Relaxed structures: Pm-3m AuZn(100) on P63/mmc AuSn(0001)

5 cells of AuZn(100) on 3 of AuSn(0001), with [011] along [11-20]; the film is strained by +1.4% and −2.4% in the plane and +1.3% along its normal. The learned potential PET-MAD placed the film on the substrate, for up to three pairs of terminations. DFT then relaxed up to 6 Å on each side of the interface, with the rest of the substrate held and the rest of the film rigid, and the same atoms of each slab alone.

The interface (35 Au, 15 Sn and 20 Zn atoms), relaxed in r2SCAN+rVV10:
70
Lattice="4.3343 0 0 -2.1671 11.2608 0 0 0 38.4" pbc="T T F"
Sn 2.16 1.251 6.679
Sn -0.007 5.005 6.679
Sn 2.16 8.759 6.679
Au 4.328 0 7.864
Au 2.161 3.754 7.864
Au -0.006 7.508 7.864
Sn -0.003 2.502 9.312
Sn 2.164 6.256 9.312
Sn -0.003 10.009 9.312
Au 4.332 0 10.742
Au 2.165 3.753 10.742
Au -0.002 7.507 10.742
Sn 2.167 1.251 12.151
Sn 0 5.005 12.151
Sn 2.167 8.758 12.151
Au 0 0 13.547
Au 2.167 3.754 13.547
Au 0 7.507 13.547
Sn 0.044 2.559 14.944
Sn 2.146 6.323 15.034
Sn 0.011 10.021 15.006
Au 0.035 0.068 16.317
Au 2.267 3.801 16.352
Au -0.049 7.586 16.484
Sn 2.182 1.216 17.696
Sn 2.095 8.815 17.666
Sn 0.015 5.117 17.846
Au -0.002 0.033 19.14
Au 2.049 3.606 19.094
Au 2.453 6.659 19.352
Zn -0.093 2.543 20.25
Zn -0.008 11.162 20.531
Zn 2.418 9.073 20.602
Zn 0.303 6.921 20.825
Zn 2.57 4.847 21.199
Au 2.075 2.352 21.832
Au -0.031 0.389 22.076
Au 0.263 9.193 22.196
Au 2.469 7.136 22.549
Au 0.366 4.894 22.597
Zn 2.244 0.358 23.699
Zn 0.123 2.51 23.732
Zn 2.426 9.508 23.811
Zn 2.5 4.736 24.036
Zn 0.29 7.155 24.083
Au 2.379 2.48 25.421
Au 0.269 9.475 25.431
Au 0.214 0.377 25.451
Au 0.294 4.766 25.567
Au 2.447 7.142 25.551
Zn 2.425 0.335 27.081
Zn 0.258 2.587 27.081
Zn 2.425 4.84 27.081
Zn 0.258 7.092 27.081
Zn 2.425 9.344 27.081
Au 0.257 0.337 28.643
Au 2.424 2.589 28.643
Au 0.257 4.841 28.643
Au 2.424 7.093 28.643
Au 0.257 9.345 28.643
Zn 2.42 0.329 30.306
Zn 0.253 2.581 30.306
Zn 2.42 4.833 30.306
Zn 0.253 7.085 30.306
Zn 2.42 9.338 30.306
Au 0.251 0.326 31.74
Au 2.418 2.578 31.74
Au 0.251 4.83 31.74
Au 2.418 7.082 31.74
Au 0.251 9.334 31.74

The strained slab of Pm-3m AuZn(100) alone (20 Au and 20 Zn atoms), relaxed in r2SCAN+rVV10:
40
Lattice="4.3343 0 0 -2.1671 11.2608 0 0 0 25.6" pbc="T T F"
Zn 0.307 4.646 6.869
Au 2.478 3.375 6.963
Zn 0.292 7.124 7.984
Zn 2.458 5.673 8.152
Zn 2.472 0.978 8.269
Au 0.312 2.268 8.288
Au 2.464 8.286 8.335
Zn -1.865 11.008 8.828
Au 0.3 9.707 9.315
Au 0.296 4.955 9.566
Zn 0.263 7.264 10.818
Zn 2.43 0.47 10.941
Zn 0.273 2.527 10.858
Zn 2.457 4.797 10.853
Zn 2.453 9.223 10.909
Au 0.266 0.28 12.412
Au 2.436 2.624 12.429
Au 2.434 7.045 12.391
Au 0.278 4.835 12.505
Au 0.27 9.379 12.489
Zn 2.438 0.344 14.036
Zn 0.271 2.596 14.036
Zn 2.438 4.848 14.036
Zn 0.271 7.1 14.036
Zn 2.438 9.352 14.036
Au 0.27 0.345 15.598
Au 2.437 2.597 15.598
Au 0.27 4.849 15.598
Au 2.437 7.102 15.598
Au 0.27 9.354 15.598
Zn 2.433 0.337 17.261
Zn 0.266 2.59 17.261
Zn 2.433 4.842 17.261
Zn 0.266 7.094 17.261
Zn 2.433 9.346 17.261
Au 0.264 0.334 18.695
Au 2.431 2.586 18.695
Au 0.264 4.838 18.695
Au 2.431 7.091 18.695
Au 0.264 9.343 18.695

The interface (35 Au, 15 Sn and 20 Zn atoms), relaxed in r2SCAN+rVV10:
70
Lattice="4.3343 0 0 -2.1671 11.2608 0 0 0 38.4" pbc="T T F"
Sn 2.16 1.251 6.657
Sn -0.007 5.005 6.657
Sn 2.16 8.759 6.657
Au 4.328 0 7.843
Au 2.161 3.754 7.843
Au -0.006 7.508 7.843
Sn -0.003 2.502 9.291
Sn 2.164 6.256 9.291
Sn -0.003 10.009 9.291
Au 4.332 0 10.721
Au 2.165 3.753 10.721
Au -0.002 7.507 10.721
Sn 2.167 1.251 12.13
Sn 0 5.005 12.13
Sn 2.167 8.758 12.13
Au 0 0 13.526
Au 2.167 3.754 13.526
Au 0 7.507 13.526
Sn -0.036 2.501 14.945
Sn 2.134 6.297 14.936
Sn 0.023 10.055 15.004
Au 2.06 3.708 16.291
Au -0.08 7.565 16.33
Au 0.08 0.049 16.368
Sn -0.157 4.991 17.555
Sn 2.036 8.675 17.845
Sn 2.503 1.433 17.88
Au -1.465 11.039 19.005
Au 1.955 4.109 19.073
Au -0.227 7.288 19.112
Au 1.552 1.9 20.761
Au -0.263 4.442 20.799
Au 1.88 6.515 20.751
Au -0.719 9.184 20.989
Au 1.367 11.113 21.223
Zn 1.85 4.232 22.234
Zn -0.355 6.756 22.235
Zn 3.763 2.248 22.324
Zn 1.485 8.709 22.381
Zn -0.756 11.244 22.62
Au -0.415 4.477 23.893
Au 1.745 6.522 23.89
Au 1.601 2.204 24.013
Au -0.658 8.896 24.01
Au 1.483 11.12 24.156
Zn 3.769 2.211 25.54
Zn 1.674 4.405 25.542
Zn -0.497 6.644 25.518
Zn 1.548 8.79 25.545
Zn -0.639 11.158 25.604
Au 1.598 2.129 27.162
Au -0.569 4.381 27.162
Au 1.598 6.633 27.162
Au -0.569 8.885 27.162
Au 1.598 11.137 27.162
Zn 3.764 2.13 28.718
Zn 1.597 4.382 28.718
Zn -0.57 6.634 28.718
Zn 1.597 8.886 28.718
Zn -0.57 11.138 28.718
Au 1.595 2.125 30.338
Au -0.572 4.377 30.338
Au 1.595 6.63 30.338
Au -0.572 8.882 30.338
Au 1.595 11.134 30.338
Zn 3.762 2.126 31.744
Zn 1.595 4.378 31.744
Zn -0.572 6.63 31.744
Zn 1.595 8.882 31.744
Zn -0.572 11.134 31.744

The strained slab of Pm-3m AuZn(100) alone (20 Au and 20 Zn atoms), relaxed in r2SCAN+rVV10:
40
Lattice="4.3343 0 0 -2.1671 11.2608 0 0 0 24" pbc="T T F"
Au 1.431 2.047 6.625
Au -0.395 4.499 6.637
Au 1.769 6.557 6.636
Au -0.72 8.993 6.624
Au 1.489 11.15 6.656
Zn 3.631 2.203 8.013
Zn 1.733 4.3 8.027
Zn -0.437 6.746 8.029
Zn 1.477 8.846 8.018
Zn -0.652 11.15 8.101
Au 1.536 2.131 9.73
Au -0.517 4.425 9.716
Au 1.646 6.611 9.719
Au -0.625 8.911 9.731
Au 1.554 11.152 9.738
Zn 3.725 2.157 11.236
Zn 1.621 4.384 11.239
Zn -0.548 6.66 11.238
Zn 1.561 8.881 11.235
Zn -0.598 11.152 11.251
Au 1.586 2.143 12.836
Au -0.581 4.395 12.836
Au 1.586 6.647 12.836
Au -0.581 8.899 12.836
Au 1.586 11.152 12.836
Zn 3.752 2.144 14.392
Zn 1.585 4.396 14.392
Zn -0.583 6.648 14.392
Zn 1.585 8.9 14.392
Zn -0.583 11.153 14.392
Au 1.583 2.139 16.012
Au -0.585 4.392 16.012
Au 1.583 6.644 16.012
Au -0.585 8.896 16.012
Au 1.583 11.148 16.012
Zn 3.75 2.14 17.418
Zn 1.582 4.392 17.418
Zn -0.585 6.644 17.418
Zn 1.582 8.896 17.418
Zn -0.585 11.149 17.418

The interface (35 Au, 15 Sn and 20 Zn atoms), relaxed in r2SCAN+rVV10:
70
Lattice="4.3343 0 0 -2.1671 11.2608 0 0 0 38.4" pbc="T T F"
Au 2.161 3.743 6.534
Au -0.006 7.496 6.534
Au 2.161 11.25 6.534
Sn 2.163 1.244 7.705
Sn -0.005 4.998 7.705
Sn 2.163 8.751 7.705
Au 0.003 0.003 9.343
Au 2.17 3.757 9.343
Au 0.003 7.511 9.343
Sn 0.002 2.504 10.701
Sn 2.169 6.258 10.701
Sn 0.002 10.011 10.701
Au 0 0 12.142
Au 2.167 3.754 12.142
Au 0 7.507 12.142
Sn 2.167 1.251 13.538
Sn 0 5.005 13.538
Sn 2.167 8.758 13.538
Au -0.026 7.537 14.89
Au 0.007 0.057 14.976
Au 2.193 3.769 14.984
Sn 2.1 6.293 16.327
Sn 0.035 10.068 16.293
Sn 0.047 2.55 16.376
Au -0.122 7.631 17.665
Au -2.089 11.167 17.843
Au 2.223 3.757 17.859
Sn 0.049 5.163 18.792
Sn 2.255 1.202 18.906
Sn 2.03 8.601 19.043
Zn 2.301 3.547 20.545
Zn -2.024 11.248 20.538
Zn 0.282 9.584 21.102
Zn 0.317 5.367 21.328
Zn 2.506 7.173 21.257
Au 2.298 0.961 21.724
Au 0.151 2.808 22.119
Au 2.474 4.94 22.734
Au -1.832 9.651 22.651
Au 0.313 7.551 22.758
Zn 0.293 0.731 23.845
Zn 2.405 2.595 23.896
Zn 0.344 9.884 24.112
Zn 0.308 5.16 24.193
Zn 2.473 7.318 24.255
Au 0.293 2.826 25.582
Au 2.496 0.685 25.697
Au 2.474 4.955 25.689
Au 0.307 7.46 25.746
Au -1.823 9.743 25.683
Zn 0.317 0.636 27.279
Zn 2.484 2.888 27.279
Zn 0.317 5.14 27.279
Zn 2.484 7.392 27.279
Zn 0.317 9.645 27.279
Au 2.483 0.637 28.841
Au 0.316 2.89 28.841
Au 2.483 5.142 28.841
Au 0.316 7.394 28.841
Au -1.851 9.646 28.841
Zn 0.311 0.629 30.504
Zn 2.479 2.882 30.504
Zn 0.311 5.134 30.504
Zn 2.479 7.386 30.504
Zn 0.312 9.638 30.504
Au 2.477 0.626 31.938
Au 0.31 2.878 31.938
Au 2.477 5.131 31.938
Au 0.31 7.383 31.938
Au 2.477 9.635 31.938
